Relaxed structures from a DFT study of these cases:
- bis(tert-butylimido)bis(dimethylamido)molybdenum adsorbed on a full inhibitor layer of ethanol (bound by EtOH → C2H5O* + ½ H2; 5.9 per nm²) on bare Mo(110)
- the reaction [C2H5O]* + Mo(NtBu)2(NMe2)2 → NMe2* + [C2H5O]Mo(NtBu)2(NMe2) (Mo(NtBu)2(NMe2)2 = bis(tert-butylimido)bis(dimethylamido)molybdenum) at a full inhibitor layer of ethanol (bound by EtOH → C2H5O* + ½ H2; 5.9 per nm²) on bare Mo(110)
- the reaction Mo(NtBu)2(NMe2)2 → Mo(NtBu)2(NMe2)* + NMe2* (Mo(NtBu)2(NMe2)2 = bis(tert-butylimido)bis(dimethylamido)molybdenum) at a full inhibitor layer of ethanol (bound by EtOH → C2H5O* + ½ H2; 5.9 per nm²) on bare Mo(110)
- the reaction Mo(NtBu)2(NMe2)2 → Mo(NtBu)(NMe2)2* + NtBu* (Mo(NtBu)2(NMe2)2 = bis(tert-butylimido)bis(dimethylamido)molybdenum) at a full inhibitor layer of ethanol (bound by EtOH → C2H5O* + ½ H2; 5.9 per nm²) on bare Mo(110)
- bis(tert-butylimido)bis(dimethylamido)molybdenum adsorbed on a full inhibitor layer of ethanol (bound by EtOH → C2H5O* + ½ H2; 5.9 per nm²), less one molecule per cell, on bare Mo(110)
- the reaction Mo(NtBu)2(NMe2)2 → Mo(NtBu)2(NMe2)* + NMe2* (Mo(NtBu)2(NMe2)2 = bis(tert-butylimido)bis(dimethylamido)molybdenum) at a full inhibitor layer of ethanol (bound by EtOH → C2H5O* + ½ H2; 5.9 per nm²), less one molecule per cell, on bare Mo(110)
- the reaction [C2H5O]* + Mo(NtBu)2(NMe2)2 → NMe2* + [C2H5O]Mo(NtBu)2(NMe2) (Mo(NtBu)2(NMe2)2 = bis(tert-butylimido)bis(dimethylamido)molybdenum) at a full inhibitor layer of ethanol (bound by EtOH → C2H5O* + ½ H2; 5.9 per nm²), less one molecule per cell, on bare Mo(110)
- the reaction Mo(NtBu)2(NMe2)2 → Mo(NtBu)(NMe2)2* + NtBu* (Mo(NtBu)2(NMe2)2 = bis(tert-butylimido)bis(dimethylamido)molybdenum) at a full inhibitor layer of ethanol (bound by EtOH → C2H5O* + ½ H2; 5.9 per nm²), less one molecule per cell, on bare Mo(110)

They can include metastable forms and reference structures, such as a clean host or a free molecule. Learned potentials proposed many of the starting structures, and made any amorphous part.

A slab (C28H70Mo89N4O8), relaxed in r2SCAN+rVV10 with the first 44 atoms held:
199
Lattice="12.9631 0 0 -6.1003 11.8623 0 0 0 32.5" pbc="T T F"
Mo 6.482 0 6
Mo 9.15 0.539 6
Mo 11.819 1.078 6
Mo 1.525 1.618 6
Mo 4.194 2.157 6
Mo 6.863 2.696 6
Mo 9.532 3.235 6
Mo -0.762 3.774 6
Mo 1.906 4.314 6
Mo 4.575 4.853 6
Mo 7.244 5.392 6
Mo -3.05 5.931 6
Mo -0.381 6.47 6
Mo 2.288 7.01 6
Mo 4.957 7.549 6
Mo 7.625 8.088 6
Mo -2.669 8.627 6
Mo 0 9.166 6
Mo 2.669 9.706 6
Mo 5.338 10.245 6
Mo -4.957 10.784 6
Mo -2.288 11.323 6
Mo 0 0 8.223
Mo 2.669 0.539 8.223
Mo 5.338 1.078 8.223
Mo 8.007 1.618 8.223
Mo 10.676 2.157 8.223
Mo 0.381 2.696 8.223
Mo 3.05 3.235 8.223
Mo 5.719 3.774 8.223
Mo 8.388 4.314 8.223
Mo -1.906 4.853 8.223
Mo 0.763 5.392 8.223
Mo 3.431 5.931 8.223
Mo 6.1 6.47 8.223
Mo 8.769 7.01 8.223
Mo -1.525 7.549 8.223
Mo 1.144 8.088 8.223
Mo 3.813 8.627 8.223
Mo 6.482 9.166 8.223
Mo -3.813 9.706 8.223
Mo -1.144 10.245 8.223
Mo 1.525 10.784 8.223
Mo 4.194 11.323 8.223
Mo 4.171 2.165 10.446
Mo 6.872 2.7 10.432
Mo 9.547 3.234 10.429
Mo -0.749 3.786 10.44
Mo 4.937 7.529 10.429
Mo -2.67 8.632 10.407
Mo 6.473 0.007 10.456
Mo 9.14 0.531 10.451
Mo 11.83 1.065 10.457
Mo 1.528 1.597 10.464
Mo 1.907 4.344 10.47
Mo 4.579 4.877 10.477
Mo 7.258 5.4 10.48
Mo -3.057 5.95 10.46
Mo -0.382 6.485 10.462
Mo 2.289 7.028 10.461
Mo 7.614 8.077 10.477
Mo 0.006 9.164 10.513
Mo 2.665 9.703 10.475
Mo 5.349 10.258 10.483
Mo -4.94 10.783 10.47
Mo -2.286 11.312 10.474
Mo 10.619 2.18 12.527
Mo 5.712 3.645 12.525
Mo 2.637 0.609 12.641
Mo 5.461 1.042 12.578
Mo 8.057 1.686 12.553
Mo 0.325 2.721 12.584
Mo 3.095 3.17 12.646
Mo 8.42 4.323 12.635
Mo -1.855 4.807 12.587
Mo 0.873 5.441 12.596
Mo 8.851 7.045 12.576
Mo 3.814 8.689 12.582
Mo 6.392 9.08 12.583
Mo -3.822 9.76 12.624
Mo -1.276 10.221 12.589
Mo 4.176 11.363 12.643
Mo 3.503 5.825 12.663
Mo -1.521 7.523 12.661
Mo 1.08 8.047 12.712
Mo 1.6 10.849 12.721
Mo 0.016 0.126 12.77
Mo 6.076 6.549 12.801
O -0.238 4.338 14.037
O 7.786 5.885 14.033
O 7.5 10.178 14.027
O 2.237 9.241 14.089
O -0.198 11.363 14.07
O 11.408 0.134 14.316
O 3.123 1.812 14.36
O -0.385 7.512 14.416
N 4.816 5.876 14.452
H 5.961 4.039 14.578
H 11.246 2.162 14.78
H 4.084 7.741 15.031
C 5.146 4.607 15.098
C 11.015 1.161 15.216
H 4.282 3.949 15.216
H 9.927 1.123 15.346
H 1.355 2.358 15.27
H -1.407 9.08 15.278
C 7.356 9.851 15.429
H 4.551 0.05 15.499
H 1.825 0.683 15.49
C 2.219 1.708 15.456
H 6.292 1.828 15.455
C -0.242 4.396 15.474
H 9.571 4.552 15.474
C 8.008 6.021 15.454
C 4.361 6.795 15.487
H 6.804 8.904 15.495
H -3.647 9.001 15.543
C 2.266 9.315 15.526
C -0.49 11.645 15.451
H 1.897 4.528 15.647
H 8.642 6.899 15.599
C -0.812 8.209 15.583
H 4.402 9.684 15.598
H 1.064 6.085 15.693
H -0.342 3.374 15.849
H -1.132 4.951 15.77
H 1.369 9.846 15.844
H 3.393 11.106 15.844
H 7.539 0.644 15.878
H 7.988 3.913 15.927
H 7.051 6.239 15.933
H 2.213 8.292 15.904
H 6.738 10.624 15.885
C 6.48 0.893 15.992
C 8.649 4.78 16.019
C 1.007 5.043 16.016
H 3.507 6.386 16.043
H -2.396 6.805 15.964
H -0.346 10.731 16.03
H 5.582 4.773 16.096
H 0.061 8.566 16.13
C -4.264 9.714 16.099
C 3.476 10.041 16.052
H -3.726 10.664 16.135
H 5.149 7.021 16.248
H -0.171 1.107 16.446
C -1.627 7.341 16.52
C 11.709 1.034 16.552
C 2.868 2.044 16.785
H 3.246 3.068 16.805
H 11.474 0.068 17.001
H 3.698 1.37 17.004
H -0.999 6.619 17.043
H 6.27 1.045 17.055
H 8.885 4.934 17.073
H 1.003 5.004 17.109
H -4.409 9.35 17.12
H 3.549 9.889 17.133
H 11.37 1.818 17.234
H -2.116 7.967 17.272
H 2.131 1.942 17.587
H 1.882 7.31 17.865
H -5.576 11.456 18.385
H 7.364 3.979 18.618
H 2.711 5.065 18.747
H 5.7 4.57 18.797
Mo 5.931 7.527 18.788
H 2.117 8.778 18.829
C 1.891 7.711 18.88
H 4.899 11.192 18.962
H 9.233 5.521 19.103
N 7.184 6.03 19.077
N 4.243 7.168 19.126
C 6.715 4.66 19.186
H 0.895 7.583 19.313
N 6.558 9.093 19.294
C -5.342 11.255 19.432
H 8.86 7.207 19.521
H -4.355 10.79 19.478
C 8.52 6.177 19.622
C 2.947 6.986 19.721
C 2.641 5.482 19.754
H 0.793 0.343 19.972
C 6.565 10.323 20.042
C 5.186 10.986 19.994
H 1.639 5.291 20.146
H 6.716 4.321 20.232
H 3.367 4.966 20.386
H 4.44 10.317 20.425
H 11.283 0.064 20.552
H 8.544 5.903 20.686
C 2.955 7.545 21.147
H 3.146 8.618 21.13
H 7.902 9.5 21.537
C 6.932 9.998 21.495
H 1.994 7.368 21.638
H 3.743 7.067 21.731
H 6.184 9.327 21.923
H 6.978 10.909 22.097

A slab (C28H70Mo89N4O8), relaxed in r2SCAN+rVV10 with the first 44 atoms held:
199
Lattice="12.9631 0 0 -6.1003 11.8623 0 0 0 32.5" pbc="T T F"
Mo 6.482 0 6
Mo 9.15 0.539 6
Mo 11.819 1.078 6
Mo 1.525 1.618 6
Mo 4.194 2.157 6
Mo 6.863 2.696 6
Mo 9.532 3.235 6
Mo -0.762 3.774 6
Mo 1.906 4.314 6
Mo 4.575 4.853 6
Mo 7.244 5.392 6
Mo -3.05 5.931 6
Mo -0.381 6.47 6
Mo 2.288 7.01 6
Mo 4.957 7.549 6
Mo 7.625 8.088 6
Mo -2.669 8.627 6
Mo 0 9.166 6
Mo 2.669 9.706 6
Mo 5.338 10.245 6
Mo -4.957 10.784 6
Mo -2.288 11.323 6
Mo 0 0 8.223
Mo 2.669 0.539 8.223
Mo 5.338 1.078 8.223
Mo 8.007 1.618 8.223
Mo 10.676 2.157 8.223
Mo 0.381 2.696 8.223
Mo 3.05 3.235 8.223
Mo 5.719 3.774 8.223
Mo 8.388 4.314 8.223
Mo -1.906 4.853 8.223
Mo 0.763 5.392 8.223
Mo 3.431 5.931 8.223
Mo 6.1 6.47 8.223
Mo 8.769 7.01 8.223
Mo -1.525 7.549 8.223
Mo 1.144 8.088 8.223
Mo 3.813 8.627 8.223
Mo 6.482 9.166 8.223
Mo -3.813 9.706 8.223
Mo -1.144 10.245 8.223
Mo 1.525 10.784 8.223
Mo 4.194 11.323 8.223
Mo 4.17 2.168 10.435
Mo 6.874 2.697 10.429
Mo 9.549 3.231 10.435
Mo -0.751 3.788 10.449
Mo 9.9 5.939 10.447
Mo 4.941 7.532 10.431
Mo -2.648 8.639 10.444
Mo 6.461 -0.001 10.473
Mo 9.14 0.534 10.452
Mo 11.834 1.062 10.462
Mo 1.525 1.603 10.471
Mo 1.898 4.339 10.463
Mo 4.579 4.88 10.476
Mo 7.256 5.393 10.474
Mo -0.398 6.464 10.451
Mo 2.285 7.016 10.461
Mo 7.616 8.076 10.47
Mo 0.006 9.175 10.508
Mo 2.68 9.72 10.454
Mo 5.352 10.262 10.479
Mo -4.929 10.785 10.488
Mo -2.294 11.331 10.463
Mo 10.616 2.179 12.525
Mo 5.722 3.665 12.522
Mo 5.434 1.039 12.568
Mo 8.055 1.685 12.557
Mo 0.32 2.707 12.604
Mo 3.114 3.186 12.634
Mo 8.418 4.327 12.635
Mo -1.843 4.851 12.614
Mo 0.846 5.453 12.626
Mo 8.835 7.038 12.572
Mo -1.587 7.538 12.641
Mo 1.139 7.999 12.567
Mo 3.82 8.7 12.576
Mo 6.39 9.076 12.571
Mo -3.852 9.791 12.626
Mo 2.636 0.61 12.653
Mo 3.5 5.831 12.668
Mo -1.228 10.185 12.697
Mo 1.638 10.828 12.717
Mo 4.185 11.35 12.66
Mo 0.007 0.131 12.803
Mo 6.08 6.535 12.792
O 7.464 10.143 14.048
O -0.252 4.289 14.053
O 7.812 5.864 14.053
O 2.143 9.13 14.058
O -0.079 11.44 14.051
O 3.17 1.875 14.336
O -1.125 8.757 14.333
O 11.385 0.063 14.364
N 4.809 5.95 14.45
H 5.916 4.087 14.579
H 11.081 2.075 14.842
C 5.091 4.662 15.079
H 4.285 7.887 15.066
H -3.017 8.718 15.14
H 4.209 4.025 15.186
C 10.901 1.055 15.26
H 6.135 2.012 15.291
H 9.817 0.937 15.35
H 1.397 1.689 15.371
H 0.487 6.363 15.445
C 7.199 9.821 15.426
H 7.65 1.127 15.509
C 2.385 2.16 15.49
H 2.214 3.242 15.529
H 9.419 4.273 15.455
C -0.311 4.382 15.488
C 8.113 5.981 15.464
C 4.508 6.915 15.509
H 7.371 8.745 15.548
C -1.97 8.825 15.473
C 1.929 8.985 15.47
C -0.216 11.746 15.451
H 8.888 6.749 15.56
H 0.863 9.139 15.65
H 6.139 10.023 15.602
H -1.286 11.843 15.648
H 2.159 7.952 15.735
C 6.596 1.166 15.807
H -1.344 4.63 15.756
H -0.085 3.396 15.903
H 1.682 5.132 15.876
H -1.868 9.82 15.919
C 0.639 5.433 15.999
H 7.215 6.329 15.98
H 3.843 9.807 16.034
H 0.174 10.905 16.028
H 2.531 10.985 16
H 7.794 3.928 16.08
C 8.591 4.675 16.05
H 5.498 4.789 16.127
H 3.661 6.573 16.118
H -1.769 6.771 16.071
H -5.012 11.69 16.128
H 5.354 7.037 16.199
H -3.848 10.373 16.249
C 2.783 9.953 16.254
C -4.9 10.633 16.354
C -1.645 7.767 16.501
C 11.538 0.982 16.631
H -0.359 1.204 16.597
H 3.204 0.639 16.799
C 3.066 1.721 16.768
H 6.542 1.353 16.883
H 4.039 2.207 16.871
H -0.62 7.865 16.861
H 8.932 4.851 17.074
H 0.448 5.624 17.056
H 5.304 11.849 17.062
H 11.058 1.711 17.29
H 2.625 9.806 17.326
H -2.318 7.864 17.354
H -5.2 10.466 17.391
H 2.457 2.012 17.628
H 8.343 7.787 17.705
H 2.217 6.625 17.937
H 5.935 8.549 17.979
H 1.464 4.182 18.478
H 8.177 1.91 18.667
Mo 5.617 4.747 18.724
C 8.45 7.739 18.791
H 5.904 0.92 18.961
H 8.392 3.634 19.037
N 6.642 6.157 18.972
C 2.32 6.777 19.011
H 9.164 6.948 19.033
N 6.403 2.969 19.094
N 3.911 4.938 19.101
C 6.087 8.53 19.062
H -4.111 8.694 19.142
H 3.095 7.528 19.172
C 7.821 2.742 19.294
H 4.56 2.006 19.373
H 1.373 7.158 19.405
C 7.095 7.439 19.44
H 6.437 9.515 19.384
C 5.623 1.824 19.524
C 1.6 4.419 19.534
H 5.127 8.328 19.538
C 2.711 5.464 19.699
H 0.652 4.782 19.94
H 1.875 3.5 20.055
H 8.038 2.481 20.339
H 5.795 1.608 20.588
C 7.249 7.38 20.964
C 2.97 5.719 21.187
H 7.958 6.597 21.24
H 3.773 6.448 21.305
H 6.289 7.147 21.426
H 7.608 8.335 21.354
H 3.274 4.795 21.681
H 2.07 6.102 21.675

A slab (C16H40Mo88O8), relaxed in r2SCAN+rVV10 with the first 44 atoms held:
152
Lattice="12.9631 0 0 -6.1003 11.8623 0 0 0 25" pbc="T T F"
Mo 6.482 0 6
Mo 9.15 0.539 6
Mo 11.819 1.078 6
Mo 1.525 1.618 6
Mo 4.194 2.157 6
Mo 6.863 2.696 6
Mo 9.532 3.235 6
Mo -0.762 3.774 6
Mo 1.906 4.314 6
Mo 4.575 4.853 6
Mo 7.244 5.392 6
Mo -3.05 5.931 6
Mo -0.381 6.47 6
Mo 2.288 7.01 6
Mo 4.957 7.549 6
Mo 7.625 8.088 6
Mo -2.669 8.627 6
Mo 0 9.166 6
Mo 2.669 9.706 6
Mo 5.338 10.245 6
Mo -4.957 10.784 6
Mo -2.288 11.323 6
Mo 0 0 8.223
Mo 2.669 0.539 8.223
Mo 5.338 1.078 8.223
Mo 8.007 1.618 8.223
Mo 10.676 2.157 8.223
Mo 0.381 2.696 8.223
Mo 3.05 3.235 8.223
Mo 5.719 3.774 8.223
Mo 8.388 4.314 8.223
Mo -1.906 4.853 8.223
Mo 0.763 5.392 8.223
Mo 3.431 5.931 8.223
Mo 6.1 6.47 8.223
Mo 8.769 7.01 8.223
Mo -1.525 7.549 8.223
Mo 1.144 8.088 8.223
Mo 3.813 8.627 8.223
Mo 6.482 9.166 8.223
Mo -3.813 9.706 8.223
Mo -1.144 10.245 8.223
Mo 1.525 10.784 8.223
Mo 4.194 11.323 8.223
Mo 9.144 0.526 10.446
Mo 6.874 2.702 10.438
Mo 9.549 3.231 10.433
Mo 4.947 7.543 10.411
Mo -2.647 8.635 10.442
Mo 11.839 1.066 10.458
Mo 1.528 1.608 10.475
Mo 4.181 2.17 10.451
Mo -0.754 3.79 10.451
Mo 1.896 4.329 10.461
Mo 4.571 4.868 10.453
Mo 7.245 5.393 10.457
Mo 9.898 5.935 10.454
Mo -0.402 6.459 10.45
Mo 2.291 7.017 10.453
Mo 7.618 8.088 10.47
Mo 0.004 9.175 10.51
Mo 2.679 9.72 10.455
Mo 5.354 10.258 10.49
Mo -4.93 10.784 10.485
Mo -2.289 11.336 10.472
Mo 0.364 11.858 10.486
Mo 10.609 2.184 12.517
Mo 5.447 1.06 12.6
Mo 8.041 1.687 12.558
Mo 0.316 2.716 12.616
Mo 3.146 3.213 12.646
Mo 5.734 3.691 12.56
Mo -1.868 4.853 12.638
Mo 0.835 5.449 12.618
Mo 3.496 5.865 12.574
Mo 6.102 6.442 12.645
Mo 8.827 7.051 12.579
Mo -1.596 7.535 12.647
Mo 1.151 7.977 12.559
Mo 3.847 8.671 12.601
Mo 6.396 9.094 12.57
Mo -3.84 9.796 12.617
Mo 2.626 0.622 12.653
Mo 8.413 4.327 12.654
Mo -1.231 10.171 12.699
Mo 1.662 10.803 12.722
Mo 4.191 11.342 12.659
Mo 0.009 0.144 12.801
O 7.725 5.891 14.03
O 7.49 10.181 14.029
O -0.074 11.403 14.034
O -0.256 4.303 14.063
O 2.193 9.057 14.057
O 3.261 1.856 14.315
O 11.4 0.037 14.37
O -1.157 8.737 14.36
H 11.009 2.038 14.84
H -3.081 8.694 15.086
C 10.894 1.013 15.268
H 9.82 0.844 15.387
H 1.543 1.836 15.448
C 7.367 9.911 15.433
H 6.264 1.805 15.528
C 2.558 2.254 15.488
H 2.459 3.345 15.467
C -0.252 4.365 15.501
C 7.751 5.899 15.468
C -2.046 8.758 15.466
C 2.208 8.753 15.459
C -0.157 11.542 15.459
H 7.746 0.853 15.604
H 0.445 6.39 15.564
H 2.589 7.731 15.56
H 7.628 8.858 15.583
H 7.872 3.763 15.683
H 6.218 4.407 15.674
H 1.729 5.192 15.694
H 6.318 10.052 15.703
H -1.216 11.639 15.708
H -1.28 4.575 15.82
H 8.787 6.083 15.773
H 7.125 6.735 15.799
H 1.171 8.771 15.816
H 4.093 9.716 15.793
H -3.677 10.769 15.844
C 6.704 0.893 15.937
H 0.019 3.376 15.877
H -1.889 6.668 15.933
H 0.225 10.62 15.906
C 7.24 4.59 16.02
C 0.705 5.422 15.995
H -1.938 9.716 15.983
H 2.696 10.749 16.119
H -5.028 11.848 16.149
C 3.081 9.731 16.207
C -4.695 10.818 16.229
C -1.803 7.631 16.442
C 11.568 0.987 16.622
H -0.347 1.28 16.558
H 3.362 0.768 16.847
C 3.277 1.851 16.757
H 4.277 2.286 16.783
H -0.812 7.702 16.895
H 6.684 0.943 17.029
H 7.244 4.618 17.112
H 0.661 5.496 17.086
H 5.411 11.85 17.059
H -2.548 7.671 17.242
H 11.061 1.687 17.292
H 3.125 9.464 17.266
H -4.693 10.532 17.284
H 2.721 2.219 17.624

A slab (C28H70Mo89N4O8, net moment 0.8 μB), relaxed in r2SCAN+rVV10 with the first 44 atoms held:
199
Lattice="12.9631 0 0 -6.1003 11.8623 0 0 0 32.5" pbc="T T F"
Mo 6.482 0 6
Mo 9.15 0.539 6
Mo 11.819 1.078 6
Mo 1.525 1.618 6
Mo 4.194 2.157 6
Mo 6.863 2.696 6
Mo 9.532 3.235 6
Mo -0.762 3.774 6
Mo 1.906 4.314 6
Mo 4.575 4.853 6
Mo 7.244 5.392 6
Mo -3.05 5.931 6
Mo -0.381 6.47 6
Mo 2.288 7.01 6
Mo 4.957 7.549 6
Mo 7.625 8.088 6
Mo -2.669 8.627 6
Mo 0 9.166 6
Mo 2.669 9.706 6
Mo 5.338 10.245 6
Mo -4.957 10.784 6
Mo -2.288 11.323 6
Mo 0 0 8.223
Mo 2.669 0.539 8.223
Mo 5.338 1.078 8.223
Mo 8.007 1.618 8.223
Mo 10.676 2.157 8.223
Mo 0.381 2.696 8.223
Mo 3.05 3.235 8.223
Mo 5.719 3.774 8.223
Mo 8.388 4.314 8.223
Mo -1.906 4.853 8.223
Mo 0.763 5.392 8.223
Mo 3.431 5.931 8.223
Mo 6.1 6.47 8.223
Mo 8.769 7.01 8.223
Mo -1.525 7.549 8.223
Mo 1.144 8.088 8.223
Mo 3.813 8.627 8.223
Mo 6.482 9.166 8.223
Mo -3.813 9.706 8.223
Mo -1.144 10.245 8.223
Mo 1.525 10.784 8.223
Mo 4.194 11.323 8.223
Mo 4.17 2.166 10.434
Mo 6.873 2.698 10.43
Mo 9.55 3.232 10.434
Mo -0.75 3.788 10.448
Mo 9.9 5.939 10.448
Mo 4.939 7.532 10.433
Mo -2.648 8.639 10.445
Mo 9.139 0.534 10.452
Mo 11.834 1.062 10.461
Mo 1.524 1.602 10.471
Mo 1.899 4.34 10.463
Mo 4.579 4.881 10.475
Mo 7.256 5.395 10.472
Mo -0.398 6.464 10.451
Mo 2.285 7.016 10.46
Mo 7.615 8.076 10.471
Mo 0.005 9.175 10.507
Mo 2.68 9.721 10.455
Mo 5.352 10.263 10.479
Mo -4.929 10.786 10.489
Mo -2.294 11.331 10.463
Mo 0.36 11.86 10.474
Mo 10.617 2.18 12.524
Mo 5.721 3.667 12.514
Mo 5.433 1.037 12.565
Mo 8.057 1.685 12.557
Mo 0.317 2.707 12.605
Mo 3.113 3.184 12.631
Mo 8.419 4.325 12.634
Mo -1.843 4.852 12.614
Mo 0.849 5.454 12.628
Mo 8.832 7.038 12.572
Mo -1.587 7.538 12.644
Mo 1.14 7.996 12.565
Mo 3.819 8.702 12.575
Mo 6.39 9.076 12.572
Mo -3.852 9.792 12.624
Mo 2.636 0.612 12.657
Mo 3.5 5.824 12.672
Mo -1.228 10.184 12.697
Mo 1.637 10.828 12.72
Mo 4.184 11.35 12.66
Mo 0.003 0.132 12.804
Mo 6.082 6.535 12.794
O 7.465 10.143 14.049
O -0.251 4.293 14.057
O 7.818 5.858 14.061
O 2.138 9.129 14.061
O -0.085 11.441 14.056
O 3.175 1.888 14.344
O -1.139 8.758 14.343
O 11.383 0.058 14.372
N 4.808 5.955 14.464
H 5.833 4.045 14.584
H 11.072 2.069 14.845
C 5.099 4.689 15.129
H 4.262 7.894 15.062
H -3.037 8.702 15.138
C 10.894 1.05 15.264
H 6.122 2.001 15.323
H 4.203 4.099 15.34
H 9.81 0.93 15.352
H 1.396 1.709 15.37
C 7.202 9.825 15.426
C 2.383 2.181 15.489
H 2.211 3.263 15.521
H 9.392 4.244 15.49
C -0.325 4.385 15.489
C 8.128 5.981 15.465
H 0.456 6.373 15.466
C 4.504 6.93 15.51
C -1.992 8.829 15.473
C 1.916 8.985 15.47
C -0.245 11.735 15.452
H 7.626 1.106 15.565
H 8.93 6.722 15.553
H 7.386 8.752 15.555
H 0.849 9.138 15.645
H 6.139 10.017 15.602
H -1.319 11.837 15.63
H -1.361 4.627 15.749
H 2.146 7.952 15.738
C 6.566 1.147 15.839
H -0.098 3.399 15.906
H 1.661 5.15 15.883
H -1.909 9.831 15.907
C 0.616 5.44 16.012
H 7.244 6.373 15.976
H 3.826 9.816 16.038
H 0.127 10.885 16.03
H 2.509 10.986 16.002
H 7.753 3.936 16.084
C 8.564 4.668 16.069
H 5.609 4.857 16.102
H 3.668 6.585 16.134
H -1.773 6.786 16.113
H -5.025 11.706 16.112
H 5.359 7.077 16.187
H -3.852 10.399 16.249
C 2.765 9.956 16.257
C -4.905 10.652 16.35
C -1.656 7.793 16.521
C 11.53 0.982 16.636
H -0.368 1.211 16.603
H 3.191 0.666 16.814
C 3.054 1.747 16.776
H 6.487 1.315 16.916
H 4.029 2.23 16.885
H -0.63 7.906 16.874
H 8.894 4.842 17.098
H 0.422 5.619 17.071
H 5.302 11.849 17.068
H 11.045 1.709 17.294
H 2.605 9.809 17.33
H -2.326 7.902 17.376
H -5.207 10.493 17.388
H 2.437 2.042 17.631
H 8.297 7.787 17.723
H 2.208 6.632 17.953
H 5.887 8.545 18.039
H 1.447 4.221 18.57
H 8.067 1.903 18.699
C 8.428 7.763 18.806
Mo 5.581 4.782 18.855
H 5.784 0.961 19.007
C 2.29 6.831 19.021
H 9.152 6.983 19.049
H 8.333 3.613 19.089
N 6.634 6.177 19.067
C 6.066 8.548 19.117
H -4.133 8.729 19.125
N 6.333 2.989 19.2
N 3.881 5.006 19.23
H 3.062 7.588 19.164
C 7.753 2.73 19.351
H 1.336 7.227 19.38
H 6.419 9.541 19.41
H 4.476 2.056 19.494
C 7.09 7.473 19.494
C 5.538 1.846 19.611
C 1.561 4.494 19.62
H 5.118 8.353 19.622
C 2.665 5.549 19.774
H 0.604 4.872 19.991
H 1.822 3.595 20.18
H 7.995 2.446 20.385
H 5.734 1.589 20.661
C 7.28 7.442 21.015
C 2.885 5.863 21.257
H 8.001 6.671 21.289
H 3.68 6.603 21.368
H 7.641 8.407 21.377
H 6.332 7.213 21.505
H 1.97 6.257 21.706
H 3.181 4.96 21.795
